Relaxed structures from a DFT study of In on Ga's site at the I2 stacking fault on (0001) in GaN (P63mc)

They can include metastable forms and reference structures, such as a clean host or a free molecule. Learned potentials proposed many of the starting structures, and made any amorphous part.

A guest at one site (Ga119InN120), relaxed in r2SCAN:
240
Lattice="9.551 -5.5143 0 0 11.0286 0 -1.5918 -0.9191 25.9299" pbc="T T T"
N 4.777 -2.757 1.947
N 7.961 -2.757 1.947
N 0.001 0 1.948
N 3.184 0 1.948
N 6.368 0 1.947
N 1.593 2.757 1.948
N 4.776 2.757 1.946
N 7.96 2.757 1.947
N 0.001 5.514 1.947
N 3.184 5.514 1.947
N 6.368 5.514 1.947
N 1.593 8.272 1.947
Ga 6.369 -3.676 2.585
Ga 1.593 -0.919 2.587
Ga 4.776 -0.919 2.587
Ga 7.96 -0.919 2.585
Ga 0.001 1.838 2.587
Ga 3.184 1.838 2.587
Ga 6.368 1.838 2.585
Ga 1.593 4.595 2.587
Ga 4.776 4.595 2.585
Ga 7.96 4.595 2.587
Ga 0.001 7.353 2.585
Ga 3.184 7.353 2.585
N 6.369 -3.676 4.535
N 1.593 -0.919 4.538
N 4.777 -0.919 4.537
N 7.96 -0.92 4.535
N 0.001 1.838 4.538
N 3.184 1.838 4.538
N 6.367 1.838 4.535
N 1.593 4.596 4.537
N 4.776 4.595 4.535
N 7.96 4.595 4.537
N 0.001 7.353 4.535
N 3.184 7.353 4.535
Ga 4.777 -2.759 5.174
Ga 7.96 -2.757 5.176
Ga 0 0 5.177
Ga 3.185 0 5.177
Ga 6.37 0.001 5.174
Ga 1.593 2.758 5.177
Ga 4.776 2.757 5.176
Ga 7.959 2.756 5.174
Ga 0 5.516 5.174
Ga 3.186 5.516 5.174
Ga 6.366 5.515 5.174
Ga 1.593 8.271 5.176
N 4.778 -2.761 7.123
N 7.96 -2.757 7.127
N -0.001 -0.001 7.128
N 3.187 -0.001 7.128
N 6.373 0 7.123
N 1.593 2.76 7.128
N 4.776 2.757 7.127
N 7.958 2.753 7.123
N -0.002 5.519 7.123
N 3.187 5.519 7.123
N 6.363 5.515 7.123
N 1.593 8.272 7.127
Ga 6.37 -3.678 7.768
Ga 1.593 -0.919 7.766
Ga 4.785 -0.924 7.755
Ga 7.963 -0.919 7.768
Ga 0 1.839 7.766
Ga 3.185 1.839 7.766
Ga 6.367 1.836 7.768
Ga 1.593 4.606 7.755
Ga 4.774 4.595 7.768
Ga 7.951 4.59 7.755
Ga -0.001 7.355 7.768
Ga 3.186 7.355 7.768
N 6.374 -3.682 9.72
N 1.593 -0.916 9.72
N 4.797 -0.931 9.699
N 7.968 -0.921 9.72
N 0.003 1.837 9.72
N 3.182 1.837 9.72
N 6.362 1.832 9.72
N 1.593 4.62 9.699
N 4.768 4.594 9.72
N 7.939 4.583 9.699
N -0.002 7.361 9.72
N 3.187 7.361 9.72
Ga -0.024 -0.014 10.329
Ga 3.21 -0.014 10.329
Ga 1.593 2.787 10.329
Ga 4.785 -2.76 10.358
Ga 7.964 -2.759 10.361
Ga 6.375 -0.006 10.358
Ga 4.772 2.755 10.361
Ga 7.951 2.754 10.358
Ga 0.002 5.524 10.358
Ga 3.183 5.524 10.358
Ga 6.361 5.509 10.358
Ga 1.593 8.276 10.361
N 4.798 -2.773 12.313
N 7.965 -2.76 12.318
N -0.128 -0.074 12.263
N 3.313 -0.074 12.263
N 6.393 -0.01 12.313
N 7.938 2.741 12.313
N 4.771 2.754 12.318
N 1.592 2.907 12.263
N -0.003 5.541 12.313
N 3.188 5.541 12.313
N 6.343 5.504 12.313
N 1.592 8.278 12.318
Ga 7.921 -4.601 12.957
Ga 3.209 -1.869 12.957
Ga 6.374 -1.841 12.96
In 1.592 0.92 12.958
Ga 4.815 0.913 12.957
Ga 7.96 0.919 12.962
Ga -0.014 3.713 12.957
Ga 3.199 3.713 12.957
Ga 6.362 3.673 12.96
Ga 1.592 6.44 12.96
Ga 4.776 6.434 12.962
Ga -0.024 9.16 12.957
N 7.959 -4.594 14.916
N 3.184 -1.839 14.916
N 6.367 -1.837 14.916
N 4.777 0.921 14.916
N 7.96 0.919 14.917
N -0.001 3.677 14.916
N 3.186 3.677 14.916
N 6.369 3.677 14.916
N 1.592 6.433 14.916
N 4.776 6.434 14.918
N 0.001 9.189 14.916
N 1.592 0.919 15.075
Ga 6.366 -3.675 15.563
Ga 1.592 -0.939 15.596
Ga 4.775 -0.918 15.561
Ga 7.958 -0.917 15.563
Ga -0.017 1.849 15.596
Ga 3.202 1.849 15.596
Ga 6.37 1.839 15.562
Ga 1.592 4.594 15.561
Ga 4.778 4.597 15.563
Ga 7.961 4.596 15.561
Ga 0 7.35 15.562
Ga 3.185 7.35 15.562
N 6.367 -3.676 17.514
N 1.592 -0.932 17.541
N 4.775 -0.918 17.515
N 7.959 -0.918 17.514
N -0.011 1.845 17.541
N 3.195 1.845 17.541
N 6.369 1.839 17.514
N 1.592 4.595 17.515
N 4.777 4.597 17.514
N 7.961 4.596 17.515
N 0 7.351 17.514
N 3.185 7.351 17.514
Ga 7.954 -4.596 18.164
Ga 3.189 -1.842 18.164
Ga 6.368 -1.838 18.155
Ga 1.592 0.919 18.153
Ga 4.782 0.918 18.164
Ga 7.96 0.919 18.155
Ga -0.001 3.682 18.164
Ga 3.186 3.682 18.164
Ga 6.368 3.677 18.155
Ga 1.592 6.433 18.155
Ga 4.776 6.434 18.155
Ga -0.004 9.186 18.164
N 7.957 -4.597 20.113
N 3.187 -1.839 20.113
N 6.369 -1.838 20.106
N 1.593 0.919 20.107
N 4.779 0.918 20.113
N 7.96 0.919 20.106
N 0.001 3.68 20.113
N 3.184 3.68 20.113
N 6.367 3.676 20.106
N 1.593 6.434 20.106
N 4.776 6.434 20.106
N -0.002 9.189 20.113
Ga 6.367 -3.675 20.749
Ga 1.593 -0.919 20.746
Ga 7.959 -0.918 20.749
Ga 0.001 1.838 20.746
Ga 3.184 1.838 20.746
Ga 6.369 1.839 20.749
Ga 4.777 4.596 20.749
Ga 0 7.351 20.749
Ga 3.185 7.351 20.749
Ga 4.778 -0.92 20.751
Ga 1.593 4.598 20.751
Ga 7.958 4.594 20.751
N 6.367 -3.676 22.699
N 1.593 -0.919 22.697
N 4.777 -0.919 22.7
N 7.959 -0.919 22.699
N 0.001 1.838 22.697
N 3.185 1.838 22.697
N 6.369 1.839 22.699
N 1.593 4.596 22.7
N 4.777 4.596 22.699
N 7.959 4.595 22.7
N 0.001 7.352 22.699
N 3.184 7.352 22.699
Ga 7.96 -4.595 23.337
Ga 3.184 -1.838 23.337
Ga 6.368 -1.838 23.339
Ga 1.592 0.919 23.336
Ga 4.776 0.92 23.337
Ga 7.96 0.919 23.338
Ga 0 3.676 23.337
Ga 3.185 3.676 23.337
Ga 6.368 3.676 23.339
Ga 1.593 6.434 23.339
Ga 4.776 6.434 23.338
Ga 0.001 9.191 23.337
N 7.96 -4.595 25.288
N 3.184 -1.838 25.288
N 6.368 -1.838 25.289
N 1.592 0.919 25.287
N 4.776 0.919 25.287
N 7.96 0.919 25.288
N 0.001 3.676 25.287
N 3.185 3.676 25.287
N 6.368 3.676 25.289
N 1.593 6.434 25.289
N 4.776 6.433 25.288
N 0.001 9.191 25.288
Ga 3.185 -3.676 25.927
Ga 6.369 -3.676 25.927
Ga -1.591 -0.919 25.927
Ga 1.593 -0.919 25.927
Ga 4.776 -0.919 25.926
Ga 0.001 1.838 25.927
Ga 3.184 1.838 25.926
Ga 6.368 1.838 25.927
Ga -1.591 4.595 25.927
Ga 1.592 4.595 25.926
Ga 4.776 4.595 25.927
Ga 0.001 7.353 25.927

A guest at one site (Ga119InN120), relaxed in r2SCAN:
240
Lattice="9.551 -5.5143 0 0 11.0286 0 -1.5918 -0.9191 25.9299" pbc="T T T"
N 4.775 -2.757 1.942
N 7.96 -2.758 1.946
N 0 0 1.947
N 3.183 -0.001 1.946
N 6.367 0 1.943
N 1.591 2.757 1.946
N 4.776 2.757 1.942
N 7.959 2.758 1.946
N 0 5.514 1.942
N 3.184 5.514 1.943
N 6.368 5.513 1.946
N 1.592 8.272 1.946
Ga 6.366 -3.676 2.581
Ga 1.591 -0.919 2.588
Ga 4.776 -0.92 2.582
Ga 7.96 -0.918 2.582
Ga 0 1.837 2.588
Ga 3.185 1.838 2.581
Ga 6.366 1.838 2.582
Ga 1.592 4.596 2.582
Ga 4.775 4.594 2.582
Ga 7.96 4.596 2.588
Ga 0 7.351 2.581
Ga 3.185 7.352 2.582
N 6.365 -3.675 4.53
N 1.591 -0.919 4.541
N 4.778 -0.921 4.532
N 7.96 -0.917 4.532
N 0 1.837 4.541
N 3.186 1.839 4.53
N 6.365 1.837 4.532
N 1.592 4.598 4.532
N 4.774 4.593 4.532
N 7.96 4.595 4.541
N 0 7.349 4.53
N 3.186 7.351 4.532
Ga 4.775 -2.757 5.175
Ga 7.954 -2.754 5.168
Ga 0 0 5.187
Ga 3.189 0.002 5.168
Ga 6.367 0 5.173
Ga 1.597 2.761 5.168
Ga 4.776 2.757 5.175
Ga 7.959 2.751 5.168
Ga 0 5.513 5.175
Ga 3.184 5.514 5.173
Ga 6.362 5.517 5.168
Ga 1.592 8.265 5.168
N 4.775 -2.757 7.128
N 7.948 -2.749 7.115
N 3.196 0.005 7.115
N 6.367 0 7.123
N 7.957 2.743 7.115
N 1.603 2.766 7.115
N 4.776 2.758 7.127
N 0 5.513 7.127
N 3.184 5.514 7.123
N 6.355 5.519 7.115
N 1.594 8.258 7.115
N 0 0 7.153
Ga 1.619 -0.935 7.742
Ga 0 1.869 7.742
Ga 7.932 4.58 7.742
Ga 6.367 -3.676 7.766
Ga 4.781 -0.92 7.768
Ga 7.957 -0.914 7.768
Ga 3.184 1.838 7.766
Ga 6.364 1.833 7.768
Ga 1.594 4.6 7.768
Ga 4.77 4.594 7.768
Ga 3.187 7.348 7.768
Ga 0 7.352 7.766
N 6.373 -3.679 9.722
N 1.724 -0.995 9.673
N 4.801 -0.927 9.721
N 7.954 -0.893 9.721
N 3.178 1.835 9.722
N 6.348 1.82 9.721
N 0 1.99 9.673
N 7.827 4.519 9.673
N 1.597 4.621 9.721
N 4.75 4.587 9.721
N 3.203 7.334 9.721
N 0 7.358 9.722
Ga 4.78 -2.76 10.362
Ga 7.943 -2.721 10.363
In 0 0 10.362
Ga 3.223 -0.005 10.363
Ga 6.367 0 10.369
Ga 7.936 2.725 10.363
Ga 1.608 2.793 10.363
Ga 4.771 2.754 10.362
Ga 0 5.519 10.362
Ga 3.184 5.514 10.369
Ga 6.328 5.51 10.363
Ga 1.615 8.24 10.363
N 4.774 -2.757 12.319
N 7.956 -2.757 12.322
N 3.185 0.002 12.322
N 6.367 0 12.325
N 1.595 2.757 12.322
N 4.777 2.758 12.319
N 7.961 2.754 12.322
N 0 5.513 12.319
N 3.184 5.514 12.325
N 6.366 5.517 12.322
N 1.59 8.269 12.322
N 0 0 12.479
Ga 7.942 -4.585 13.001
Ga 3.182 -1.837 12.963
Ga 6.364 -1.837 12.967
Ga 1.609 0.929 13.001
Ga 4.778 0.921 12.967
Ga 7.96 0.915 12.967
Ga 0 3.674 12.963
Ga 3.187 3.677 12.967
Ga 6.369 3.677 12.963
Ga 1.591 6.43 12.967
Ga 4.773 6.436 12.967
Ga 0 9.17 13.001
N 7.948 -4.589 14.948
N 3.182 -1.837 14.918
N 6.364 -1.838 14.92
N 1.603 0.926 14.948
N 4.778 0.921 14.92
N 7.96 0.916 14.92
N 0 3.674 14.918
N 3.187 3.677 14.92
N 6.369 3.677 14.918
N 1.591 6.43 14.92
N 4.773 6.436 14.92
N 0 9.177 14.948
Ga 6.358 -3.671 15.576
Ga 1.592 -0.92 15.571
Ga 4.773 -0.917 15.563
Ga 7.958 -0.922 15.563
Ga 0 1.839 15.571
Ga 3.193 1.843 15.576
Ga 6.37 1.838 15.562
Ga 1.593 4.592 15.563
Ga 4.777 4.597 15.562
Ga 7.959 4.595 15.571
Ga 0 7.342 15.576
Ga 3.181 7.353 15.563
N 6.363 -3.674 17.523
N 1.592 -0.92 17.521
N 4.775 -0.918 17.514
N 7.959 -0.92 17.514
N 0 1.839 17.521
N 3.188 1.84 17.523
N 6.369 1.838 17.514
N 1.592 4.594 17.514
N 4.776 4.596 17.514
N 7.958 4.595 17.521
N 0 7.348 17.523
N 3.182 7.352 17.514
Ga 7.958 -4.595 18.157
Ga 3.184 -1.839 18.156
Ga 6.366 -1.836 18.157
Ga 1.593 0.92 18.157
Ga 4.778 0.919 18.157
Ga 7.958 0.917 18.157
Ga 0 3.677 18.156
Ga 3.185 3.678 18.157
Ga 6.367 3.676 18.156
Ga 1.593 6.431 18.157
Ga 4.773 6.433 18.157
Ga 0 9.189 18.157
N 7.959 -4.595 20.107
N 3.184 -1.839 20.107
N 6.367 -1.837 20.107
N 1.592 0.919 20.107
N 4.776 0.919 20.107
N 7.958 0.918 20.107
N 0 3.677 20.107
N 3.184 3.677 20.107
N 6.367 3.676 20.107
N 1.593 6.433 20.107
N 4.775 6.433 20.107
N 0 9.19 20.107
Ga 6.367 -3.676 20.745
Ga 1.592 -0.919 20.745
Ga 4.775 -0.919 20.747
Ga 7.959 -0.919 20.747
Ga 0 1.838 20.745
Ga 3.184 1.838 20.745
Ga 6.368 1.838 20.747
Ga 1.592 4.595 20.747
Ga 4.776 4.595 20.747
Ga 7.959 4.595 20.745
Ga 0 7.352 20.745
Ga 3.184 7.352 20.747
N 6.367 -3.677 22.696
N 1.592 -0.919 22.696
N 4.775 -0.919 22.696
N 7.959 -0.919 22.697
N 0 1.838 22.696
N 3.184 1.838 22.696
N 6.368 1.838 22.697
N 1.592 4.595 22.696
N 4.776 4.595 22.697
N 7.959 4.595 22.696
N 0 7.352 22.696
N 3.184 7.352 22.697
Ga 7.959 -4.596 23.335
Ga 3.183 -1.838 23.335
Ga 6.367 -1.839 23.335
Ga 1.592 0.919 23.335
Ga 4.776 0.919 23.335
Ga 7.959 0.919 23.335
Ga 0 3.676 23.335
Ga 3.184 3.676 23.335
Ga 6.368 3.676 23.336
Ga 1.591 6.433 23.335
Ga 4.776 6.433 23.335
Ga 0 9.19 23.335
N 7.959 -4.596 25.286
N 3.183 -1.838 25.285
N 6.367 -1.839 25.285
N 1.591 0.919 25.285
N 4.776 0.919 25.285
N 7.959 0.919 25.286
N 0 3.675 25.285
N 3.184 3.676 25.285
N 6.368 3.676 25.286
N 1.591 6.433 25.285
N 4.776 6.433 25.286
N 0 9.191 25.286
Ga 3.184 -3.676 25.923
Ga 6.368 -3.677 25.925
Ga -1.592 -0.919 25.926
Ga 1.591 -0.92 25.925
Ga 4.776 -0.919 25.923
Ga -0.001 1.838 25.925
Ga 3.184 1.838 25.923
Ga 6.367 1.838 25.925
Ga -1.592 4.595 25.923
Ga 1.592 4.595 25.923
Ga 4.776 4.595 25.925
Ga 0 7.353 25.925

A guest at one site (Ga119InN120), relaxed in r2SCAN:
240
Lattice="9.551 -5.5143 0 0 11.0286 0 -1.5918 -0.9191 25.9299" pbc="T T T"
Ga 4.776 -2.757 0.001
Ga 7.96 -2.757 0.001
Ga 0 0 0.001
Ga 3.184 0 -0.001
Ga 6.368 0 -0.001
Ga 1.592 2.757 -0.001
Ga 4.776 2.757 -0.002
Ga 7.96 2.757 -0.001
Ga 0 5.514 0.001
Ga 3.184 5.515 -0.001
Ga 6.367 5.514 -0.001
Ga 1.592 8.271 0.001
N 3.184 0 1.95
N 6.368 0 1.95
N 1.592 2.757 1.95
N 4.776 2.757 1.949
N 7.96 2.757 1.95
N 3.184 5.514 1.95
N 6.368 5.514 1.95
N 4.776 -2.757 1.951
N 7.96 -2.757 1.951
N 0 0 1.951
N 0 5.514 1.951
N 1.592 8.271 1.951
Ga 6.368 -3.676 2.589
Ga 1.592 -0.919 2.589
Ga 4.776 -0.919 2.589
Ga 7.96 -0.919 2.59
Ga 0.001 1.838 2.589
Ga 3.184 1.838 2.588
Ga 6.368 1.838 2.589
Ga 1.592 4.595 2.589
Ga 4.776 4.595 2.589
Ga 7.959 4.595 2.589
Ga 0 7.352 2.589
Ga 3.184 7.352 2.59
N 6.368 -3.676 4.539
N 1.592 -0.919 4.54
N 4.776 -0.919 4.539
N 7.96 -0.919 4.54
N 0.001 1.838 4.54
N 3.184 1.838 4.539
N 6.368 1.838 4.539
N 1.593 4.595 4.539
N 4.776 4.595 4.539
N 7.959 4.595 4.539
N 0 7.352 4.539
N 3.184 7.353 4.54
Ga 4.777 -2.757 5.178
Ga 7.959 -2.758 5.178
Ga 0 0 5.179
Ga 3.184 0 5.178
Ga 6.368 0 5.179
Ga 1.592 2.757 5.178
Ga 4.776 2.757 5.178
Ga 7.96 2.757 5.178
Ga 0.001 5.515 5.178
Ga 3.184 5.515 5.179
Ga 6.367 5.515 5.178
Ga 1.592 8.271 5.178
N 4.777 -2.757 7.128
N 7.959 -2.759 7.128
N -0.001 -0.001 7.129
N 3.184 0 7.128
N 6.369 -0.001 7.129
N 1.592 2.757 7.128
N 4.776 2.757 7.128
N 7.96 2.756 7.128
N 0.002 5.515 7.128
N 3.184 5.516 7.129
N 6.367 5.515 7.128
N 1.591 8.272 7.128
Ga 6.368 -3.676 7.77
Ga 1.592 -0.919 7.767
Ga 4.776 -0.919 7.767
Ga 7.963 -0.921 7.766
Ga 0 1.838 7.767
Ga 3.184 1.838 7.767
Ga 6.368 1.838 7.767
Ga 1.592 4.595 7.767
Ga 4.776 4.595 7.767
Ga 7.957 4.593 7.766
Ga 0.001 7.352 7.77
Ga 3.184 7.356 7.766
N 6.368 -3.676 9.723
N 1.591 -0.918 9.717
N 4.777 -0.918 9.717
N 7.968 -0.924 9.715
N 0.001 1.836 9.717
N 3.184 1.838 9.718
N 6.368 1.836 9.717
N 1.594 4.596 9.717
N 4.775 4.596 9.717
N 7.952 4.591 9.715
N 0.001 7.352 9.723
N 3.184 7.361 9.715
Ga -0.008 -0.005 10.346
Ga 6.377 -0.005 10.346
Ga 3.184 5.524 10.346
Ga 4.777 -2.754 10.36
Ga 7.963 -2.759 10.36
Ga 3.184 0 10.355
Ga 1.592 2.757 10.355
Ga 4.776 2.757 10.355
Ga 7.957 2.755 10.36
Ga 0.004 5.513 10.36
Ga 6.365 5.513 10.36
Ga 1.592 8.275 10.36
N 7.967 -2.763 12.314
N 4.778 -2.749 12.314
N -0.02 -0.012 12.291
N 3.184 0.003 12.31
N 6.389 -0.012 12.291
N 1.595 2.756 12.31
N 4.774 2.756 12.31
N 7.953 2.752 12.314
N 0.009 5.511 12.314
N 3.184 5.538 12.291
N 6.36 5.511 12.314
N 1.591 8.28 12.314
Ga 1.568 0.905 12.923
Ga 4.801 0.905 12.923
Ga 3.184 3.705 12.923
Ga 7.953 -4.601 12.953
Ga 3.184 -1.832 12.959
Ga 6.377 -1.841 12.953
Ga 7.967 0.913 12.953
Ga 0.006 3.673 12.959
Ga 6.363 3.673 12.959
Ga 1.594 6.443 12.953
Ga 4.775 6.443 12.953
Ga -0.008 9.187 12.953
N 7.934 -4.606 14.908
N 6.391 -1.854 14.908
N 3.184 -1.829 14.916
N 1.464 0.845 14.856
N 4.905 0.845 14.855
N 7.986 0.908 14.908
N 0.009 3.672 14.916
N 6.36 3.672 14.916
N 3.184 3.825 14.855
N 1.59 6.461 14.908
N 4.779 6.461 14.908
N -0.022 9.174 14.908
Ga 6.368 -3.676 15.558
Ga 1.565 -0.948 15.553
Ga 4.804 -0.948 15.553
Ga 7.968 -0.923 15.557
Ga -0.038 1.829 15.553
In 3.185 1.838 15.553
Ga 6.407 1.829 15.554
Ga 1.581 4.633 15.553
Ga 4.787 4.634 15.554
Ga 7.952 4.591 15.557
Ga 0.001 7.352 15.558
Ga 3.184 7.361 15.557
N 6.368 -3.676 17.512
N 1.589 -0.918 17.51
N 4.779 -0.918 17.51
N 7.962 -0.92 17.511
N 0 1.835 17.51
N 6.369 1.835 17.51
N 1.595 4.598 17.51
N 4.774 4.598 17.51
N 7.957 4.594 17.511
N 0.001 7.352 17.512
N 3.184 7.355 17.511
N 3.184 1.838 17.666
Ga 7.957 -4.597 18.154
Ga 3.184 -1.835 18.152
Ga 6.371 -1.84 18.154
Ga 1.575 0.909 18.19
Ga 4.794 0.909 18.19
Ga 7.963 0.917 18.154
Ga 0.004 3.675 18.152
Ga 3.184 3.697 18.19
Ga 6.365 3.675 18.152
Ga 1.593 6.437 18.154
Ga 4.776 6.437 18.154
Ga -0.002 9.189 18.154
N 7.958 -4.596 20.106
N 3.184 -1.836 20.106
N 6.369 -1.839 20.106
N 1.582 0.913 20.133
N 4.787 0.913 20.133
N 7.961 0.919 20.106
N 0.002 3.675 20.106
N 3.184 3.689 20.133
N 6.366 3.675 20.106
N 1.592 6.435 20.106
N 4.776 6.435 20.106
N -0.001 9.19 20.106
Ga 6.368 -3.676 20.747
Ga 7.96 -0.919 20.746
Ga 3.184 1.838 20.746
Ga 7.959 4.595 20.746
Ga 0.001 7.352 20.747
Ga 3.184 7.353 20.746
Ga 1.591 -0.925 20.757
Ga 4.778 -0.925 20.757
Ga -0.006 1.84 20.757
Ga 6.374 1.84 20.757
Ga 1.588 4.6 20.757
Ga 4.78 4.6 20.757
N 6.368 -3.676 22.698
N 1.592 -0.922 22.705
N 4.776 -0.922 22.705
N 7.959 -0.919 22.698
N -0.002 1.84 22.705
N 3.184 1.838 22.7
N 6.371 1.84 22.705
N 1.589 4.597 22.705
N 4.779 4.597 22.705
N 7.96 4.595 22.698
N 0 7.352 22.698
N 3.184 7.352 22.698
Ga 7.958 -4.596 23.341
Ga 3.184 -1.84 23.343
Ga 6.369 -1.839 23.341
Ga 1.592 0.919 23.338
Ga 4.776 0.919 23.338
Ga 7.961 0.918 23.341
Ga -0.001 3.677 23.343
Ga 3.184 3.676 23.338
Ga 6.37 3.677 23.343
Ga 1.592 6.435 23.341
Ga 4.776 6.435 23.341
Ga -0.001 9.19 23.341
N 7.959 -4.596 25.291
N 3.184 -1.839 25.292
N 6.369 -1.838 25.291
N 1.592 0.919 25.29
N 4.776 0.919 25.29
N 7.96 0.918 25.291
N 0 3.676 25.292
N 3.184 3.676 25.29
N 6.368 3.676 25.292
N 1.592 6.434 25.291
N 4.776 6.434 25.291
N 0 9.19 25.291
